Relaxed structures from a DFT study of the reaction H2Se(g) → SeH* + H* (dissociative adsorption) at the two atoms of one dimer (bare Si and bare Si) on otherwise H-covered Si(001)-2×1

They can include metastable forms and reference structures, such as a clean host or a free molecule. Learned potentials proposed many of the starting structures, and made any amorphous part.

A slab (H48SeSi112), relaxed in r2SCAN+rVV10 with the first 64 atoms held:
161
Lattice="15.3748 0 0 0 15.3748 0 0 0 25" pbc="T T F"
H 1.922 0.789 6
H 5.766 0.789 6
H 9.609 0.789 6
H 13.453 0.789 6
H 1.922 3.055 6
H 5.766 3.055 6
H 9.609 3.055 6
H 13.453 3.055 6
H 1.922 4.633 6
H 5.766 4.633 6
H 9.609 4.633 6
H 13.453 4.633 6
H 1.922 6.899 6
H 5.766 6.899 6
H 9.609 6.899 6
H 13.453 6.899 6
H 1.922 8.476 6
H 5.766 8.476 6
H 9.609 8.476 6
H 13.453 8.476 6
H 1.922 10.742 6
H 5.766 10.742 6
H 9.609 10.742 6
H 13.453 10.742 6
H 1.922 12.32 6
H 5.766 12.32 6
H 9.609 12.32 6
H 13.453 12.32 6
H 1.922 14.586 6
H 5.766 14.586 6
H 9.609 14.586 6
H 13.453 14.586 6
Si 1.922 1.922 6.968
Si 5.766 1.922 6.968
Si 9.609 1.922 6.968
Si 13.453 1.922 6.968
Si 1.922 5.766 6.968
Si 5.766 5.766 6.968
Si 9.609 5.766 6.968
Si 13.453 5.766 6.968
Si 1.922 9.609 6.968
Si 5.766 9.609 6.968
Si 9.609 9.609 6.968
Si 13.453 9.609 6.968
Si 1.922 13.453 6.968
Si 5.766 13.453 6.968
Si 9.609 13.453 6.968
Si 13.453 13.453 6.968
Si 0 1.922 8.327
Si 3.844 1.922 8.327
Si 7.687 1.922 8.327
Si 11.531 1.922 8.327
Si 0 5.766 8.327
Si 3.844 5.766 8.327
Si 7.687 5.766 8.327
Si 11.531 5.766 8.327
Si 0 9.609 8.327
Si 3.844 9.609 8.327
Si 7.687 9.609 8.327
Si 11.531 9.609 8.327
Si 0 13.453 8.327
Si 3.844 13.453 8.327
Si 7.687 13.453 8.327
Si 11.531 13.453 8.327
Si 3.878 0 9.686
Si 7.657 0 9.685
Si 11.564 -0.001 9.685
Si 15.342 0 9.683
Si 3.873 3.843 9.684
Si 7.655 3.843 9.682
Si 11.566 3.843 9.684
Si 15.335 3.845 9.688
Si 3.874 7.687 9.682
Si 7.662 7.687 9.683
Si 11.57 7.687 9.684
Si 15.338 7.687 9.685
Si 3.873 11.532 9.683
Si 7.655 11.533 9.68
Si 11.568 11.532 9.682
Si 15.335 11.529 9.688
Si 9.611 11.538 10.948
Si 1.922 0 10.958
Si 9.61 0 10.962
Si 1.918 3.844 10.958
Si 9.609 3.84 10.953
Si 1.92 7.687 10.957
Si 9.615 7.686 10.957
Si 1.919 11.53 10.958
Si 5.769 0 11.127
Si 13.454 0 11.126
Si 5.765 3.839 11.12
Si 13.447 3.854 11.138
Si 5.768 7.686 11.115
Si 13.455 7.687 11.134
Si 5.765 11.536 11.118
Si 13.448 11.52 11.138
Si 1.921 1.922 12.274
Si 9.614 1.923 12.275
Si 1.916 5.766 12.274
Si 9.65 5.76 12.27
Si 1.917 9.608 12.274
Si 9.654 9.617 12.26
Si 1.921 13.452 12.274
Si 9.614 13.451 12.275
Si 5.769 1.923 12.53
Si 13.451 1.923 12.526
Si 5.764 5.766 12.515
Si 5.762 9.609 12.509
Si 13.428 9.599 12.549
Si 5.768 13.452 12.529
Si 13.452 13.452 12.526
Si 13.427 5.775 12.551
Si 7.805 5.737 13.734
Si 7.809 9.637 13.715
Si 0.108 1.922 13.767
Si 3.736 1.921 13.766
Si 7.802 1.923 13.77
Si 11.425 1.93 13.77
Si 0.102 5.769 13.769
Si 3.737 5.761 13.761
Si 11.405 5.854 13.819
Si 11.406 9.52 13.814
Si 0.103 9.606 13.768
Si 3.737 9.613 13.76
Si 11.425 13.445 13.77
Si 0.108 13.452 13.768
Si 3.735 13.454 13.766
Si 7.8 13.451 13.771
Si 8.647 7.693 14.731
Si 0.717 0 14.986
Si 3.125 0 14.987
Si 8.413 0 14.989
Si 10.821 0 14.984
Si 0.716 3.846 14.986
Si 3.124 3.843 14.984
Si 8.437 3.842 14.984
Si 10.846 3.872 14.976
Si 0.719 7.687 14.992
Si 3.129 7.687 14.972
Si 0.716 11.528 14.986
Si 3.125 11.532 14.983
Si 8.439 11.524 14.973
Si 10.848 11.501 14.972
Si 10.97 7.689 15.296
H 0.185 0 16.382
H 3.662 0 16.381
H 7.876 -0.001 16.383
H 11.351 -0.001 16.381
H 0.188 3.843 16.383
H 3.665 3.849 16.378
H 11.349 3.842 16.383
H 7.881 3.869 16.373
H 0.203 7.688 16.393
H 3.687 7.689 16.366
H 0.189 11.53 16.383
H 3.666 11.525 16.377
H 7.883 11.482 16.365
H 11.346 11.53 16.381
H 6.149 7.857 16.603
Se 7.554 7.651 17.014
H 7.723 9.092 17.266

A slab (H48SeSi112), relaxed in r2SCAN+rVV10 with the first 64 atoms held:
161
Lattice="15.3748 0 0 0 15.3748 0 0 0 25" pbc="T T F"
H 1.922 0.789 6
H 5.766 0.789 6
H 9.609 0.789 6
H 13.453 0.789 6
H 1.922 3.055 6
H 5.766 3.055 6
H 9.609 3.055 6
H 13.453 3.055 6
H 1.922 4.633 6
H 5.766 4.633 6
H 9.609 4.633 6
H 13.453 4.633 6
H 1.922 6.899 6
H 5.766 6.899 6
H 9.609 6.899 6
H 13.453 6.899 6
H 1.922 8.476 6
H 5.766 8.476 6
H 9.609 8.476 6
H 13.453 8.476 6
H 1.922 10.742 6
H 5.766 10.742 6
H 9.609 10.742 6
H 13.453 10.742 6
H 1.922 12.32 6
H 5.766 12.32 6
H 9.609 12.32 6
H 13.453 12.32 6
H 1.922 14.586 6
H 5.766 14.586 6
H 9.609 14.586 6
H 13.453 14.586 6
Si 1.922 1.922 6.968
Si 5.766 1.922 6.968
Si 9.609 1.922 6.968
Si 13.453 1.922 6.968
Si 1.922 5.766 6.968
Si 5.766 5.766 6.968
Si 9.609 5.766 6.968
Si 13.453 5.766 6.968
Si 1.922 9.609 6.968
Si 5.766 9.609 6.968
Si 9.609 9.609 6.968
Si 13.453 9.609 6.968
Si 1.922 13.453 6.968
Si 5.766 13.453 6.968
Si 9.609 13.453 6.968
Si 13.453 13.453 6.968
Si 0 1.922 8.327
Si 3.844 1.922 8.327
Si 7.687 1.922 8.327
Si 11.531 1.922 8.327
Si 0 5.766 8.327
Si 3.844 5.766 8.327
Si 7.687 5.766 8.327
Si 11.531 5.766 8.327
Si 0 9.609 8.327
Si 3.844 9.609 8.327
Si 7.687 9.609 8.327
Si 11.531 9.609 8.327
Si 0 13.453 8.327
Si 3.844 13.453 8.327
Si 7.687 13.453 8.327
Si 11.531 13.453 8.327
Si 3.878 0 9.686
Si 7.657 0 9.685
Si 11.564 0 9.685
Si 15.342 0 9.683
Si 3.874 3.843 9.684
Si 7.655 3.843 9.682
Si 11.566 3.843 9.683
Si 15.336 3.845 9.687
Si 3.875 7.687 9.683
Si 7.661 7.687 9.683
Si 11.569 7.687 9.684
Si 15.338 7.687 9.684
Si 3.874 11.531 9.684
Si 7.655 11.532 9.682
Si 11.565 11.532 9.684
Si 15.336 11.53 9.687
Si 1.922 0 10.958
Si 9.61 0 10.962
Si 1.919 3.844 10.957
Si 9.609 3.84 10.953
Si 1.92 7.688 10.956
Si 9.614 7.688 10.958
Si 1.919 11.531 10.957
Si 9.609 11.535 10.953
Si 5.769 0 11.128
Si 13.454 0 11.125
Si 5.766 3.841 11.122
Si 13.448 3.853 11.135
Si 5.768 7.688 11.117
Si 13.455 7.687 11.132
Si 5.766 11.534 11.122
Si 13.448 11.522 11.135
Si 1.922 1.922 12.274
Si 9.614 1.924 12.275
Si 1.916 5.766 12.272
Si 9.65 5.762 12.269
Si 1.916 9.609 12.273
Si 9.648 9.613 12.269
Si 1.921 13.452 12.274
Si 9.614 13.451 12.276
Si 5.768 1.924 12.531
Si 13.453 1.922 12.524
Si 5.761 5.767 12.517
Si 13.431 5.773 12.544
Si 5.762 9.607 12.518
Si 13.43 9.601 12.544
Si 5.769 13.451 12.531
Si 13.452 13.452 12.525
Si 7.805 5.745 13.734
Si 7.806 9.632 13.736
Si 0.108 1.923 13.767
Si 3.735 1.922 13.767
Si 7.801 1.924 13.772
Si 11.426 1.928 13.768
Si 0.102 5.769 13.765
Si 3.733 5.764 13.762
Si 11.412 5.855 13.811
Si 11.41 9.521 13.811
Si 0.102 9.606 13.766
Si 3.732 9.611 13.761
Si 11.426 13.445 13.769
Si 0.108 13.452 13.766
Si 3.735 13.453 13.767
Si 7.801 13.451 13.772
Si 8.665 7.688 14.746
Si 0.717 0 14.985
Si 3.125 0 14.986
Si 8.415 0 14.99
Si 10.823 0 14.984
Si 0.715 3.847 14.984
Si 3.124 3.845 14.983
Si 8.444 3.848 14.978
Si 10.853 3.874 14.97
Si 0.718 7.687 14.988
Si 3.127 7.688 14.979
Si 0.715 11.528 14.984
Si 3.124 11.531 14.983
Si 8.44 11.528 14.981
Si 10.849 11.5 14.972
Si 10.991 7.687 15.293
H 0.185 -0.001 16.38
H 3.661 0 16.38
H 7.879 0 16.385
H 11.354 0.001 16.38
H 0.186 3.844 16.381
H 3.661 3.849 16.378
H 11.354 3.843 16.378
H 7.896 3.879 16.373
H 0.194 7.687 16.385
H 3.673 7.688 16.371
H 0.186 11.53 16.38
H 3.662 11.527 16.378
H 7.889 11.496 16.374
H 11.352 11.529 16.379
Se 7.446 7.659 16.982
H 8.037 6.383 17.418
H 8.487 8.411 17.702

A slab (H48SeSi112), relaxed in r2SCAN+rVV10 with the first 64 atoms held:
161
Lattice="15.3748 0 0 0 15.3748 0 0 0 25" pbc="T T F"
H 1.922 0.789 6
H 5.766 0.789 6
H 9.609 0.789 6
H 13.453 0.789 6
H 1.922 3.055 6
H 5.766 3.055 6
H 9.609 3.055 6
H 13.453 3.055 6
H 1.922 4.633 6
H 5.766 4.633 6
H 9.609 4.633 6
H 13.453 4.633 6
H 1.922 6.899 6
H 5.766 6.899 6
H 9.609 6.899 6
H 13.453 6.899 6
H 1.922 8.476 6
H 5.766 8.476 6
H 9.609 8.476 6
H 13.453 8.476 6
H 1.922 10.742 6
H 5.766 10.742 6
H 9.609 10.742 6
H 13.453 10.742 6
H 1.922 12.32 6
H 5.766 12.32 6
H 9.609 12.32 6
H 13.453 12.32 6
H 1.922 14.586 6
H 5.766 14.586 6
H 9.609 14.586 6
H 13.453 14.586 6
Si 1.922 1.922 6.968
Si 5.766 1.922 6.968
Si 9.609 1.922 6.968
Si 13.453 1.922 6.968
Si 1.922 5.766 6.968
Si 5.766 5.766 6.968
Si 9.609 5.766 6.968
Si 13.453 5.766 6.968
Si 1.922 9.609 6.968
Si 5.766 9.609 6.968
Si 9.609 9.609 6.968
Si 13.453 9.609 6.968
Si 1.922 13.453 6.968
Si 5.766 13.453 6.968
Si 9.609 13.453 6.968
Si 13.453 13.453 6.968
Si 0 1.922 8.327
Si 3.844 1.922 8.327
Si 7.687 1.922 8.327
Si 11.531 1.922 8.327
Si 0 5.766 8.327
Si 3.844 5.766 8.327
Si 7.687 5.766 8.327
Si 11.531 5.766 8.327
Si 0 9.609 8.327
Si 3.844 9.609 8.327
Si 7.687 9.609 8.327
Si 11.531 9.609 8.327
Si 0 13.453 8.327
Si 3.844 13.453 8.327
Si 7.687 13.453 8.327
Si 11.531 13.453 8.327
Si 3.874 0 9.683
Si 7.653 0 9.684
Si 11.562 0 9.685
Si 15.34 0 9.686
Si 3.881 3.845 9.686
Si 7.653 3.843 9.682
Si 11.571 3.841 9.677
Si 15.346 3.843 9.684
Si 3.877 7.687 9.686
Si 7.65 7.687 9.687
Si 11.554 7.687 9.689
Si 15.341 7.687 9.685
Si 3.881 11.53 9.686
Si 7.653 11.531 9.682
Si 11.571 11.534 9.677
Si 15.346 11.532 9.683
Si 9.617 3.832 10.941
Si 9.617 11.543 10.94
Si 1.92 0 10.959
Si 9.607 0 10.96
Si 1.925 3.844 10.959
Si 1.922 7.687 10.959
Si 9.6 7.687 10.972
Si 1.925 11.531 10.959
Si 5.762 0 11.124
Si 13.449 0 11.129
Si 5.769 3.849 11.133
Si 13.455 3.838 11.122
Si 5.762 7.687 11.134
Si 13.446 7.687 11.124
Si 5.769 11.526 11.133
Si 13.455 11.537 11.122
Si 1.921 1.922 12.275
Si 9.605 1.923 12.271
Si 9.579 5.747 12.271
Si 1.923 5.765 12.275
Si 1.923 9.61 12.274
Si 9.58 9.628 12.27
Si 1.921 13.453 12.275
Si 9.605 13.452 12.271
Si 5.762 1.921 12.526
Si 13.45 1.922 12.533
Si 5.773 5.769 12.543
Si 13.46 5.762 12.521
Si 5.773 9.606 12.542
Si 13.461 9.612 12.521
Si 5.762 13.454 12.526
Si 13.45 13.452 12.533
Si 0.108 1.921 13.769
Si 3.733 1.922 13.769
Si 7.791 1.923 13.764
Si 11.413 1.921 13.769
Si 11.431 5.708 13.762
Si 0.11 5.762 13.769
Si 3.734 5.765 13.772
Si 7.801 5.799 13.798
Si 0.111 9.612 13.769
Si 3.734 9.61 13.77
Si 7.801 9.576 13.796
Si 11.431 9.666 13.761
Si 0.108 13.453 13.769
Si 3.733 13.452 13.769
Si 7.791 13.451 13.764
Si 11.414 13.453 13.769
Si 10.481 7.687 14.527
Si 0.717 0 14.989
Si 3.125 0 14.988
Si 8.396 0 14.982
Si 10.804 0 14.987
Si 0.718 3.841 14.99
Si 3.126 3.843 14.992
Si 8.367 3.847 14.994
Si 10.773 3.822 15.007
Si 0.709 7.687 14.986
Si 3.116 7.688 14.985
Si 0.718 11.533 14.991
Si 3.127 11.531 14.992
Si 8.368 11.526 14.993
Si 10.773 11.552 15.006
Si 8.275 7.688 15.153
H 0.18 0 16.382
H 3.66 0 16.382
H 7.859 0 16.375
H 11.341 0.001 16.38
H 0.178 3.843 16.382
H 3.66 3.842 16.386
H 7.844 3.828 16.392
H 11.33 3.845 16.39
H 0.173 7.687 16.38
H 3.635 7.694 16.384
H 0.178 11.53 16.382
H 3.661 11.529 16.385
H 7.845 11.543 16.392
H 11.33 11.529 16.39
H 7.243 7.588 17.391
H 5.232 7.237 17.88
Se 6.453 7.476 18.652
